Relaxed structures from a DFT study of Mo substituting for Si at the coincidence interface of tetragonal MoSi2(110) with bcc Ta(110)

They can include metastable forms and reference structures, such as a clean host or a free molecule. Learned potentials proposed many of the starting structures, and made any amorphous part.

A periodic cell (Mo37Si71Ta56), relaxed in r2SCAN with the first 32 atoms held:
164
Lattice="-4.5389 7.8367 0 -9.0132 -7.8367 0 0 0 23.0665" pbc="T T T"
Ta -7.262 -4.161 19.727
Ta -6.916 -1.426 19.727
Ta -9.531 -0.243 19.727
Ta -9.186 2.493 19.727
Ta -10.165 -5.786 19.816
Ta -9.807 -2.971 19.803
Ta -4.37 -2.616 19.803
Ta -12.435 -1.868 19.816
Ta -1.448 -0.834 19.837
Ta -4.012 0.199 19.816
Ta -12.077 0.948 19.803
Ta -6.64 1.302 19.803
Ta -3.717 3.084 19.837
Ta -6.282 4.118 19.816
Si -9.293 -4.247 22.044
Si -4.885 -1.34 22.044
Si -11.562 -0.328 22.044
Si -7.155 2.578 22.044
Si -7.066 -5.446 22.104
Si -4.842 -4.059 22.104
Mo -7.089 -2.794 22.148
Si -9.336 -1.528 22.104
Si -7.111 -0.141 22.104
Si -2.608 -0.109 22.122
Mo -9.358 1.125 22.148
Si -2.557 2.359 22.122
Si -4.878 3.809 22.122
Si -4.826 6.277 22.122
Mo -9.31 -6.772 22.207
Mo -11.579 -2.854 22.207
Mo -4.868 1.185 22.207
Mo -7.137 5.104 22.207
Si -8.211 -6.079 1.316
Mo -10.467 -4.771 1.319
Mo -5.961 -4.754 1.288
Si -8.214 -3.466 1.291
Si -10.48 -2.161 1.317
Si -5.978 -2.124 1.293
Mo -12.736 -0.853 1.319
Mo -8.231 -0.836 1.288
Mo -3.726 -0.819 1.32
Si -10.483 0.453 1.292
Si -5.981 0.49 1.316
Si -1.459 0.472 1.327
Si -8.247 1.795 1.294
Si -3.721 1.774 1.329
Mo -5.996 3.099 1.32
Si -8.251 4.408 1.316
Si -3.729 4.39 1.327
Si -5.991 5.692 1.329
Mo -9.347 -6.715 3.575
Si -7.081 -5.4 3.568
Si -9.364 -4.108 3.57
Si -4.854 -4.109 3.571
Mo -11.617 -2.797 3.575
Mo -7.102 -2.795 3.564
Si -9.35 -1.482 3.568
Si -4.843 -1.485 3.571
Si -11.633 -0.189 3.568
Si -7.123 -0.191 3.569
Si -2.607 -0.192 3.577
Mo -9.372 1.123 3.564
Mo -4.859 1.121 3.578
Si -7.111 2.434 3.574
Si -2.589 2.434 3.573
Si -4.876 3.726 3.576
Mo -7.129 5.041 3.577
Si -4.858 6.353 3.571
Si -8.236 -6.066 5.831
Mo -10.491 -4.759 5.821
Mo -5.973 -4.759 5.829
Si -8.221 -3.44 5.837
Si -10.508 -2.153 5.828
Si -5.996 -2.148 5.839
Mo -12.759 -0.84 5.823
Mo -8.248 -0.834 5.827
Mo -3.731 -0.839 5.831
Si -10.491 0.477 5.83
Si -5.983 0.472 5.843
Si -1.459 0.475 5.828
Si -8.265 1.767 5.84
Si -3.75 1.766 5.84
Mo -6.003 3.08 5.83
Si -8.253 4.392 5.843
Si -3.732 4.39 5.832
Si -6.017 5.683 5.831
Mo -9.352 -6.736 8.082
Si -7.102 -5.422 8.108
Si -9.362 -4.122 8.077
Si -4.872 -4.073 8.122
Mo -11.626 -2.82 8.08
Mo -7.129 -2.804 8.074
Si -9.386 -1.507 8.082
Si -4.883 -1.486 8.137
Si -11.638 -0.204 8.077
Si -7.124 -0.192 8.123
Si -2.601 -0.187 8.062
Mo -9.388 1.126 8.106
Mo -4.876 1.146 8.089
Si -7.141 2.435 8.107
Si -2.607 2.427 8.081
Si -4.878 3.723 8.094
Mo -7.135 5.048 8.093
Si -4.878 6.343 8.072
Mo -10.454 -4.807 10.268
Mo -5.993 -4.759 10.319
Si -8.221 -3.49 10.345
Mo -12.743 -0.908 10.259
Mo -8.327 -0.844 10.291
Mo -3.73 -0.758 10.261
Si -10.546 0.443 10.332
Mo -6.05 3.117 10.304
Si -8.185 -6.204 10.424
Si -10.461 -2.297 10.413
Si -1.418 0.392 10.362
Si -8.32 1.799 10.408
Si -3.747 1.84 10.355
Si -3.711 4.304 10.373
Si -8.343 4.528 10.411
Si -6.03 5.754 10.353
Si -6.011 0.602 10.508
Mo -6.06 -1.97 10.712
Ta -2.547 1.139 12.642
Ta -4.834 5.078 12.646
Ta -8.986 -7.733 12.662
Ta -8.624 -4.944 12.692
Ta -11.267 -3.814 12.663
Ta -2.873 -1.784 12.669
Ta -10.895 -1.007 12.656
Ta -7.875 0.462 12.736
Ta -10.544 1.693 12.706
Ta -5.076 2.256 12.698
Ta -7.748 3.224 12.708
Ta -8.352 -2.225 12.781
Ta -5.748 -3.381 12.891
Ta -5.307 -0.557 12.911
Ta -10.127 -5.854 15.05
Ta -7.245 -4.211 15.114
Ta -9.811 -3.058 15.091
Ta -12.394 -1.924 15.053
Ta -1.41 -0.832 15.083
Ta -9.485 -0.272 15.073
Ta -3.954 0.308 15.116
Ta -12.069 0.851 15.09
Ta -6.57 1.402 15.11
Ta -9.155 2.511 15.1
Ta -3.68 3.122 15.098
Ta -6.253 4.202 15.07
Ta -4.275 -2.515 15.161
Ta -6.879 -1.411 15.158
Ta -9.005 -7.822 17.428
Ta -8.696 -5.023 17.392
Ta -11.28 -3.891 17.427
Ta -5.772 -3.351 17.424
Ta -8.389 -2.231 17.414
Ta -2.855 -1.681 17.448
Ta -10.963 -1.093 17.386
Ta -5.447 -0.555 17.425
Ta -8.035 0.567 17.4
Ta -2.552 1.136 17.409
Ta -10.647 1.684 17.393
Ta -5.129 2.251 17.446
Ta -7.722 3.349 17.388
Ta -4.83 5.053 17.406

A periodic cell (Mo37Si71Ta56), relaxed in r2SCAN with the first 32 atoms held:
164
Lattice="-4.5389 7.8367 0 -9.0132 -7.8367 0 0 0 23.0665" pbc="T T T"
Ta -7.262 -4.161 19.727
Ta -6.916 -1.426 19.727
Ta -9.531 -0.243 19.727
Ta -9.186 2.493 19.727
Ta -10.165 -5.786 19.816
Ta -9.807 -2.971 19.803
Ta -4.37 -2.616 19.803
Ta -12.435 -1.868 19.816
Ta -1.448 -0.834 19.837
Ta -4.012 0.199 19.816
Ta -12.077 0.948 19.803
Ta -6.64 1.302 19.803
Ta -3.717 3.084 19.837
Ta -6.282 4.118 19.816
Si -9.293 -4.247 22.044
Si -4.885 -1.34 22.044
Si -11.562 -0.328 22.044
Si -7.155 2.578 22.044
Si -7.066 -5.446 22.104
Si -4.842 -4.059 22.104
Mo -7.089 -2.794 22.148
Si -9.336 -1.528 22.104
Si -7.111 -0.141 22.104
Si -2.608 -0.109 22.122
Mo -9.358 1.125 22.148
Si -2.557 2.359 22.122
Si -4.878 3.809 22.122
Si -4.826 6.277 22.122
Mo -9.31 -6.772 22.207
Mo -11.579 -2.854 22.207
Mo -4.868 1.185 22.207
Mo -7.137 5.104 22.207
Si -8.216 -6.081 1.317
Mo -10.472 -4.773 1.319
Mo -5.967 -4.756 1.289
Si -8.219 -3.468 1.291
Si -10.485 -2.163 1.317
Si -5.984 -2.126 1.295
Mo -12.742 -0.855 1.319
Mo -8.236 -0.838 1.289
Mo -3.732 -0.821 1.32
Si -10.488 0.45 1.291
Si -5.988 0.487 1.315
Si -1.465 0.47 1.327
Si -8.253 1.792 1.295
Si -3.727 1.772 1.329
Mo -6.002 3.097 1.32
Si -8.257 4.406 1.315
Si -3.734 4.388 1.326
Si -5.996 5.69 1.329
Mo -9.357 -6.72 3.576
Si -7.091 -5.405 3.569
Si -9.374 -4.112 3.57
Si -4.865 -4.114 3.573
Mo -11.627 -2.801 3.574
Mo -7.114 -2.8 3.567
Si -9.36 -1.486 3.569
Si -4.853 -1.488 3.574
Si -11.644 -0.194 3.57
Si -7.134 -0.195 3.569
Si -2.617 -0.196 3.576
Mo -9.382 1.117 3.567
Mo -4.871 1.118 3.576
Si -7.123 2.43 3.571
Si -2.599 2.43 3.571
Si -4.888 3.722 3.576
Mo -7.141 5.037 3.578
Si -4.869 6.348 3.572
Si -8.252 -6.075 5.834
Mo -10.504 -4.765 5.82
Mo -5.989 -4.761 5.833
Si -8.237 -3.451 5.832
Si -10.523 -2.159 5.827
Si -6.011 -2.157 5.841
Mo -12.774 -0.846 5.824
Mo -8.26 -0.844 5.835
Mo -3.746 -0.847 5.829
Si -10.507 0.471 5.833
Si -6.001 0.469 5.841
Si -1.477 0.467 5.833
Si -8.279 1.762 5.843
Si -3.766 1.76 5.834
Mo -6.017 3.079 5.826
Si -8.268 4.386 5.844
Si -3.746 4.384 5.827
Si -6.036 5.679 5.836
Mo -9.369 -6.747 8.083
Si -7.12 -5.432 8.104
Si -9.391 -4.137 8.081
Si -4.878 -4.097 8.122
Mo -11.64 -2.83 8.077
Mo -7.143 -2.82 8.109
Si -9.399 -1.52 8.077
Si -4.901 -1.474 8.108
Si -11.659 -0.212 8.078
Si -7.142 -0.178 8.143
Si -2.627 -0.199 8.094
Mo -9.421 1.123 8.102
Mo -4.886 1.128 8.062
Si -7.145 2.417 8.117
Si -2.632 2.408 8.07
Si -4.894 3.73 8.079
Mo -7.173 5.041 8.099
Si -4.9 6.331 8.075
Mo -10.504 -4.852 10.263
Mo -6.017 -4.745 10.333
Si -8.294 -3.498 10.338
Mo -12.769 -0.913 10.255
Mo -8.335 -0.868 10.285
Mo -3.774 -0.807 10.291
Si -10.568 0.417 10.343
Mo -6.031 3.146 10.286
Si -6.046 5.74 10.349
Si -8.207 -6.219 10.417
Si -10.495 -2.317 10.407
Si -6.086 -2.059 10.432
Si -1.452 0.366 10.369
Si -8.39 1.788 10.437
Si -3.782 1.79 10.362
Si -3.718 4.28 10.373
Si -8.331 4.501 10.453
Mo -6.127 0.612 10.66
Ta -4.791 5.109 12.647
Ta -8.966 -7.718 12.66
Ta -8.592 -4.918 12.655
Ta -11.235 -3.806 12.663
Ta -8.233 -2.214 12.712
Ta -2.82 -1.757 12.68
Ta -10.852 -1.022 12.655
Ta -2.53 1.148 12.673
Ta -10.559 1.706 12.724
Ta -7.634 3.198 12.683
Ta -5.599 -3.386 12.767
Ta -5.015 2.262 12.817
Ta -5.365 -0.584 12.858
Ta -7.985 0.488 12.872
Ta -10.099 -5.841 15.056
Ta -7.193 -4.193 15.074
Ta -9.777 -3.053 15.079
Ta -4.274 -2.514 15.119
Ta -12.366 -1.914 15.051
Ta -6.881 -1.408 15.14
Ta -1.383 -0.818 15.098
Ta -9.477 -0.272 15.088
Ta -3.927 0.305 15.123
Ta -12.058 0.874 15.087
Ta -6.535 1.394 15.149
Ta -9.128 2.529 15.092
Ta -3.654 3.118 15.115
Ta -6.228 4.217 15.073
Ta -8.993 -7.812 17.431
Ta -8.681 -5.013 17.382
Ta -11.264 -3.889 17.428
Ta -5.753 -3.35 17.395
Ta -8.37 -2.23 17.403
Ta -2.85 -1.679 17.435
Ta -10.951 -1.091 17.387
Ta -5.444 -0.556 17.423
Ta -8.036 0.574 17.413
Ta -2.54 1.134 17.42
Ta -10.644 1.694 17.397
Ta -7.711 3.358 17.398
Ta -4.819 5.061 17.41
Ta -5.118 2.251 17.458

A periodic cell (Mo37Si71Ta56), relaxed in r2SCAN with the first 32 atoms held:
164
Lattice="-4.5389 7.8367 0 -9.0132 -7.8367 0 0 0 23.0665" pbc="T T T"
Ta -7.262 -4.161 19.727
Ta -6.916 -1.426 19.727
Ta -9.531 -0.243 19.727
Ta -9.186 2.493 19.727
Ta -10.165 -5.786 19.816
Ta -9.807 -2.971 19.803
Ta -4.37 -2.616 19.803
Ta -12.435 -1.868 19.816
Ta -1.448 -0.834 19.837
Ta -4.012 0.199 19.816
Ta -12.077 0.948 19.803
Ta -6.64 1.302 19.803
Ta -3.717 3.084 19.837
Ta -6.282 4.118 19.816
Si -9.293 -4.247 22.044
Si -4.885 -1.34 22.044
Si -11.562 -0.328 22.044
Si -7.155 2.578 22.044
Si -7.066 -5.446 22.104
Si -4.842 -4.059 22.104
Mo -7.089 -2.794 22.148
Si -9.336 -1.528 22.104
Si -7.111 -0.141 22.104
Si -2.608 -0.109 22.122
Mo -9.358 1.125 22.148
Si -2.557 2.359 22.122
Si -4.878 3.809 22.122
Si -4.826 6.277 22.122
Mo -9.31 -6.772 22.207
Mo -11.579 -2.854 22.207
Mo -4.868 1.185 22.207
Mo -7.137 5.104 22.207
Si -8.198 -6.078 1.314
Mo -10.453 -4.77 1.321
Mo -5.949 -4.752 1.289
Si -8.201 -3.464 1.293
Si -10.468 -2.16 1.315
Si -5.966 -2.122 1.292
Mo -12.722 -0.851 1.321
Mo -8.218 -0.834 1.289
Mo -3.714 -0.817 1.321
Si -10.471 0.454 1.293
Si -5.969 0.491 1.316
Si -1.445 0.474 1.328
Si -8.235 1.796 1.292
Si -3.708 1.776 1.327
Mo -5.983 3.101 1.321
Si -8.238 4.41 1.316
Si -3.715 4.392 1.328
Si -5.977 5.694 1.327
Mo -9.322 -6.713 3.576
Si -7.057 -5.398 3.569
Si -9.339 -4.106 3.57
Si -4.832 -4.107 3.568
Mo -11.591 -2.794 3.578
Mo -7.079 -2.793 3.568
Si -9.326 -1.479 3.569
Si -4.817 -1.481 3.572
Si -11.609 -0.187 3.572
Si -7.101 -0.189 3.568
Si -2.58 -0.188 3.572
Mo -9.348 1.125 3.568
Mo -4.836 1.125 3.578
Si -7.088 2.436 3.57
Si -2.562 2.438 3.574
Si -4.851 3.73 3.573
Mo -7.105 5.044 3.578
Si -4.833 6.356 3.574
Si -8.199 -6.067 5.837
Mo -10.451 -4.753 5.825
Mo -5.938 -4.751 5.835
Si -8.186 -3.438 5.834
Si -10.469 -2.146 5.834
Si -5.963 -2.148 5.835
Mo -12.717 -0.836 5.825
Mo -8.209 -0.833 5.839
Mo -3.695 -0.834 5.829
Si -10.456 0.48 5.837
Si -5.949 0.478 5.834
Si -1.422 0.479 5.833
Si -8.232 1.77 5.837
Si -3.711 1.77 5.833
Mo -5.965 3.085 5.826
Si -8.219 4.396 5.831
Si -3.69 4.399 5.832
Si -5.978 5.691 5.837
Mo -9.291 -6.717 8.061
Si -7.055 -5.424 8.109
Si -9.318 -4.107 8.08
Si -4.821 -4.082 8.117
Mo -11.568 -2.814 8.083
Mo -7.07 -2.791 8.123
Si -9.322 -1.503 8.115
Si -4.823 -1.47 8.078
Si -11.58 -0.206 8.098
Si -7.092 -0.159 8.116
Si -2.549 -0.166 8.097
Mo -9.341 1.126 8.123
Mo -4.849 1.145 8.08
Si -7.093 2.45 8.088
Si -2.565 2.415 8.082
Si -4.825 3.738 8.066
Mo -7.108 5.055 8.08
Si -4.835 6.368 8.096
Mo -10.443 -4.801 10.265
Mo -5.949 -4.758 10.331
Mo -12.664 -0.923 10.277
Mo -8.202 -0.834 10.33
Mo -3.728 -0.744 10.263
Mo -5.975 3.157 10.259
Si -3.682 4.321 10.343
Si -5.997 5.743 10.304
Si -8.117 -6.209 10.431
Si -8.179 -3.487 10.379
Si -10.416 -2.271 10.433
Si -5.963 -2.103 10.379
Si -10.429 0.427 10.399
Si -6.009 0.629 10.437
Si -8.219 1.826 10.378
Si -3.733 1.852 10.379
Si -8.279 4.546 10.442
Mo -1.408 0.453 10.607
Ta -4.875 5.056 12.646
Ta -8.755 -4.975 12.672
Ta -11.339 -3.777 12.684
Ta -2.888 -1.735 12.669
Ta -10.93 -1.012 12.689
Ta -5.541 -0.658 12.674
Ta -5.235 2.188 12.668
Ta -7.822 3.272 12.678
Ta -9 -7.764 12.837
Ta -5.829 -3.389 12.753
Ta -8.421 -2.219 12.754
Ta -8.099 0.536 12.754
Ta -2.642 1.169 12.771
Ta -10.726 1.712 12.774
Ta -7.288 -4.194 15.089
Ta -9.863 -3.055 15.105
Ta -4.361 -2.526 15.095
Ta -6.936 -1.397 15.088
Ta -1.489 -0.832 15.127
Ta -9.535 -0.279 15.103
Ta -4.067 0.27 15.09
Ta -12.115 0.857 15.136
Ta -6.641 1.398 15.101
Ta -1.157 1.987 15.117
Ta -9.216 2.523 15.092
Ta -3.747 3.088 15.085
Ta -6.316 4.198 15.059
Ta -3.439 5.892 15.079
Ta -8.719 -5.015 17.4
Ta -5.795 -3.355 17.395
Ta -8.402 -2.236 17.395
Ta -2.894 -1.687 17.431
Ta -10.985 -1.1 17.404
Ta -5.481 -0.571 17.394
Ta -0.028 0.011 17.448
Ta -8.061 0.562 17.397
Ta -2.602 1.13 17.422
Ta -10.671 1.685 17.404
Ta -5.169 2.236 17.43
Ta -7.754 3.348 17.39
Ta -2.298 3.939 17.43
Ta -4.867 5.038 17.405

A periodic cell (Mo37Si71Ta56), relaxed in r2SCAN with the first 32 atoms held:
164
Lattice="-4.5389 7.8367 0 -9.0132 -7.8367 0 0 0 23.0665" pbc="T T T"
Ta -7.262 -4.161 19.727
Ta -6.916 -1.426 19.727
Ta -9.531 -0.243 19.727
Ta -9.186 2.493 19.727
Ta -10.165 -5.786 19.816
Ta -9.807 -2.971 19.803
Ta -4.37 -2.616 19.803
Ta -12.435 -1.868 19.816
Ta -1.448 -0.834 19.837
Ta -4.012 0.199 19.816
Ta -12.077 0.948 19.803
Ta -6.64 1.302 19.803
Ta -3.717 3.084 19.837
Ta -6.282 4.118 19.816
Si -9.293 -4.247 22.044
Si -4.885 -1.34 22.044
Si -11.562 -0.328 22.044
Si -7.155 2.578 22.044
Si -7.066 -5.446 22.104
Si -4.842 -4.059 22.104
Mo -7.089 -2.794 22.148
Si -9.336 -1.528 22.104
Si -7.111 -0.141 22.104
Si -2.608 -0.109 22.122
Mo -9.358 1.125 22.148
Si -2.557 2.359 22.122
Si -4.878 3.809 22.122
Si -4.826 6.277 22.122
Mo -9.31 -6.772 22.207
Mo -11.579 -2.854 22.207
Mo -4.868 1.185 22.207
Mo -7.137 5.104 22.207
Si -8.202 -6.078 1.316
Mo -10.457 -4.77 1.324
Mo -5.952 -4.753 1.292
Si -8.204 -3.464 1.292
Si -10.471 -2.16 1.316
Si -5.97 -2.122 1.292
Mo -12.726 -0.851 1.326
Mo -8.222 -0.834 1.292
Mo -3.718 -0.816 1.324
Si -10.474 0.454 1.293
Si -5.973 0.491 1.315
Si -1.448 0.475 1.328
Si -8.239 1.795 1.291
Si -3.712 1.776 1.327
Mo -5.987 3.101 1.324
Si -8.242 4.41 1.315
Si -3.717 4.392 1.327
Si -5.981 5.695 1.327
Mo -9.327 -6.71 3.584
Si -7.062 -5.398 3.571
Si -9.346 -4.105 3.57
Si -4.838 -4.107 3.568
Mo -11.596 -2.795 3.582
Mo -7.085 -2.793 3.572
Si -9.331 -1.479 3.571
Si -4.825 -1.483 3.569
Si -11.615 -0.187 3.573
Si -7.108 -0.189 3.571
Si -2.586 -0.187 3.573
Mo -9.355 1.125 3.572
Mo -4.842 1.126 3.584
Si -7.098 2.438 3.567
Si -2.568 2.439 3.574
Si -4.857 3.732 3.571
Mo -7.109 5.046 3.579
Si -4.836 6.358 3.574
Si -8.198 -6.066 5.838
Mo -10.454 -4.746 5.836
Mo -5.947 -4.75 5.843
Si -8.19 -3.435 5.838
Si -10.473 -2.135 5.833
Si -5.97 -2.149 5.84
Mo -12.724 -0.837 5.838
Mo -8.215 -0.836 5.843
Mo -3.71 -0.841 5.825
Si -10.461 0.481 5.839
Si -5.961 0.477 5.836
Si -1.441 0.489 5.846
Si -8.242 1.77 5.839
Si -3.722 1.773 5.829
Mo -5.99 3.086 5.821
Si -8.23 4.396 5.833
Si -3.701 4.384 5.839
Si -5.988 5.694 5.826
Mo -9.296 -6.735 8.077
Si -7.05 -5.426 8.131
Si -9.287 -4.123 8.095
Si -4.829 -4.082 8.119
Mo -11.576 -2.79 8.091
Mo -7.086 -2.799 8.132
Si -9.321 -1.495 8.134
Si -4.843 -1.467 8.102
Si -11.591 -0.18 8.102
Si -7.104 -0.168 8.124
Si -2.561 -0.218 8.067
Mo -9.346 1.125 8.125
Mo -4.851 1.159 8.107
Si -7.117 2.448 8.107
Si -4.912 3.779 8.062
Mo -7.119 5.066 8.085
Si -4.847 6.356 8.083
Mo -2.631 2.47 8.276
Mo -10.39 -4.834 10.327
Mo -5.931 -4.757 10.337
Mo -12.698 -0.906 10.257
Mo -8.204 -0.834 10.343
Mo -3.711 -0.793 10.267
Mo -6.006 3.149 10.284
Si -8.15 -3.479 10.413
Si -5.947 -2.097 10.385
Si -10.448 0.428 10.405
Si -1.422 0.393 10.369
Si -8.234 1.821 10.387
Si -3.677 4.296 10.353
Si -6.002 5.771 10.369
Si -8.125 -6.227 10.48
Si -10.405 -2.274 10.485
Si -6.026 0.617 10.463
Si -3.779 1.81 10.509
Si -8.284 4.537 10.451
Ta -4.849 5.035 12.649
Ta -9.027 -7.755 12.682
Ta -8.667 -4.934 12.71
Ta -11.318 -3.825 12.7
Ta -2.883 -1.762 12.675
Ta -10.961 -1.008 12.705
Ta -5.512 -0.656 12.692
Ta -2.576 1.103 12.682
Ta -5.174 2.169 12.715
Ta -7.794 3.267 12.692
Ta -5.809 -3.375 12.764
Ta -8.431 -2.197 12.773
Ta -8.065 0.539 12.767
Ta -10.673 1.725 12.776
Ta -7.267 -4.187 15.104
Ta -9.858 -3.056 15.107
Ta -4.343 -2.526 15.105
Ta -6.928 -1.395 15.095
Ta -1.455 -0.835 15.096
Ta -9.536 -0.27 15.103
Ta -4.025 0.27 15.074
Ta -12.118 0.863 15.109
Ta -6.617 1.392 15.111
Ta -1.153 1.976 15.081
Ta -9.197 2.528 15.101
Ta -3.722 3.081 15.106
Ta -6.293 4.19 15.064
Ta -3.432 5.896 15.069
Ta -8.714 -5.018 17.397
Ta -5.788 -3.353 17.4
Ta -8.399 -2.233 17.399
Ta -2.885 -1.687 17.432
Ta -10.982 -1.097 17.394
Ta -5.472 -0.57 17.393
Ta -0.016 0.016 17.432
Ta -8.056 0.565 17.4
Ta -2.586 1.123 17.408
Ta -10.667 1.687 17.401
Ta -5.154 2.233 17.433
Ta -7.744 3.35 17.393
Ta -2.289 3.936 17.433
Ta -4.857 5.045 17.405

A periodic cell (Mo37Si71Ta56), relaxed in r2SCAN with the first 32 atoms held:
164
Lattice="-4.5389 7.8367 0 -9.0132 -7.8367 0 0 0 23.0665" pbc="T T T"
Ta -7.262 -4.161 19.727
Ta -6.916 -1.426 19.727
Ta -9.531 -0.243 19.727
Ta -9.186 2.493 19.727
Ta -10.165 -5.786 19.816
Ta -9.807 -2.971 19.803
Ta -4.37 -2.616 19.803
Ta -12.435 -1.868 19.816
Ta -1.448 -0.834 19.837
Ta -4.012 0.199 19.816
Ta -12.077 0.948 19.803
Ta -6.64 1.302 19.803
Ta -3.717 3.084 19.837
Ta -6.282 4.118 19.816
Si -9.293 -4.247 22.044
Si -4.885 -1.34 22.044
Si -11.562 -0.328 22.044
Si -7.155 2.578 22.044
Si -7.066 -5.446 22.104
Si -4.842 -4.059 22.104
Mo -7.089 -2.794 22.148
Si -9.336 -1.528 22.104
Si -7.111 -0.141 22.104
Si -2.608 -0.109 22.122
Mo -9.358 1.125 22.148
Si -2.557 2.359 22.122
Si -4.878 3.809 22.122
Si -4.826 6.277 22.122
Mo -9.31 -6.772 22.207
Mo -11.579 -2.854 22.207
Mo -4.868 1.185 22.207
Mo -7.137 5.104 22.207
Si -8.204 -6.078 1.314
Mo -10.459 -4.769 1.324
Mo -5.954 -4.752 1.292
Si -8.207 -3.464 1.292
Si -10.472 -2.16 1.315
Si -5.972 -2.122 1.292
Mo -12.727 -0.851 1.323
Mo -8.223 -0.835 1.293
Mo -3.72 -0.817 1.324
Si -10.475 0.455 1.292
Si -5.974 0.492 1.316
Si -1.45 0.474 1.326
Si -8.24 1.796 1.292
Si -3.715 1.776 1.329
Mo -5.988 3.102 1.326
Si -8.243 4.411 1.315
Si -3.72 4.392 1.327
Si -5.984 5.695 1.327
Mo -9.331 -6.712 3.579
Si -7.067 -5.4 3.565
Si -9.35 -4.105 3.572
Si -4.841 -4.107 3.568
Mo -11.601 -2.793 3.581
Mo -7.088 -2.793 3.577
Si -9.337 -1.478 3.57
Si -4.827 -1.481 3.571
Si -11.618 -0.187 3.569
Si -7.11 -0.187 3.571
Si -2.592 -0.187 3.57
Mo -9.355 1.127 3.571
Mo -4.845 1.126 3.584
Si -7.096 2.438 3.572
Si -2.572 2.439 3.575
Si -4.861 3.73 3.576
Mo -7.114 5.046 3.582
Si -4.839 6.357 3.572
Si -8.215 -6.063 5.837
Mo -10.466 -4.754 5.833
Mo -5.96 -4.762 5.832
Si -8.205 -3.44 5.843
Si -10.484 -2.146 5.839
Si -5.98 -2.143 5.835
Mo -12.734 -0.83 5.83
Mo -8.232 -0.832 5.839
Mo -3.701 -0.828 5.83
Si -10.472 0.478 5.835
Si -1.43 0.482 5.83
Si -8.241 1.769 5.833
Si -3.724 1.778 5.835
Mo -5.979 3.087 5.84
Si -8.245 4.408 5.84
Si -3.704 4.4 5.833
Si -5.979 5.688 5.826
Si -5.96 0.464 5.855
Mo -9.33 -6.732 8.095
Si -7.087 -5.43 8.13
Si -4.839 -4.177 8.095
Si -9.347 -4.117 8.099
Mo -11.592 -2.808 8.088
Si -9.35 -1.507 8.129
Si -11.607 -0.201 8.096
Si -7.12 -0.156 8.128
Si -2.557 -0.147 8.079
Mo -9.359 1.123 8.125
Mo -4.848 1.142 8.095
Si -7.103 2.439 8.098
Si -2.58 2.442 8.091
Si -4.824 3.731 8.086
Mo -7.084 5.05 8.079
Si -4.838 6.354 8.091
Mo -7.088 -2.803 8.151
Mo -4.795 -1.576 8.282
Mo -10.455 -4.793 10.271
Mo -12.717 -0.876 10.272
Mo -3.737 -0.705 10.328
Mo -6.007 3.17 10.251
Mo -5.96 -4.75 10.352
Si -8.232 -3.485 10.394
Mo -8.258 -0.808 10.352
Si -10.492 0.436 10.39
Si -1.4 0.433 10.368
Si -8.252 1.831 10.401
Si -3.752 1.905 10.384
Si -3.694 4.349 10.372
Si -5.999 5.788 10.401
Si -8.161 -6.192 10.453
Si -3.77 -3.269 10.458
Si -10.441 -2.275 10.452
Si -6.067 -2.089 10.531
Si -6.048 0.641 10.47
Ta -2.587 1.132 12.649
Ta -9.028 -7.756 12.679
Ta -8.671 -4.933 12.697
Ta -11.295 -3.839 12.675
Ta -2.886 -1.775 12.709
Ta -10.941 -1.013 12.698
Ta -5.511 -0.643 12.714
Ta -5.155 2.165 12.687
Ta -7.771 3.265 12.692
Ta -4.853 5.044 12.661
Ta -5.767 -3.395 12.806
Ta -8.388 -2.206 12.771
Ta -8.059 0.543 12.783
Ta -10.668 1.713 12.766
Ta -7.263 -4.195 15.105
Ta -9.842 -3.062 15.103
Ta -4.331 -2.525 15.118
Ta -6.921 -1.397 15.107
Ta -1.446 -0.839 15.094
Ta -9.532 -0.276 15.1
Ta -4.012 0.277 15.072
Ta -12.114 0.854 15.106
Ta -6.604 1.392 15.111
Ta -1.149 1.974 15.064
Ta -9.189 2.521 15.102
Ta -3.715 3.084 15.093
Ta -6.281 4.19 15.07
Ta -3.416 5.892 15.066
Ta -8.71 -5.02 17.391
Ta -5.783 -3.354 17.402
Ta -8.396 -2.233 17.402
Ta -2.879 -1.685 17.433
Ta -10.979 -1.102 17.392
Ta -5.471 -0.567 17.396
Ta -0.016 0.015 17.43
Ta -8.055 0.565 17.402
Ta -2.583 1.125 17.405
Ta -10.667 1.684 17.403
Ta -5.149 2.236 17.432
Ta -7.737 3.348 17.395
Ta -2.283 3.934 17.43
Ta -4.849 5.043 17.406
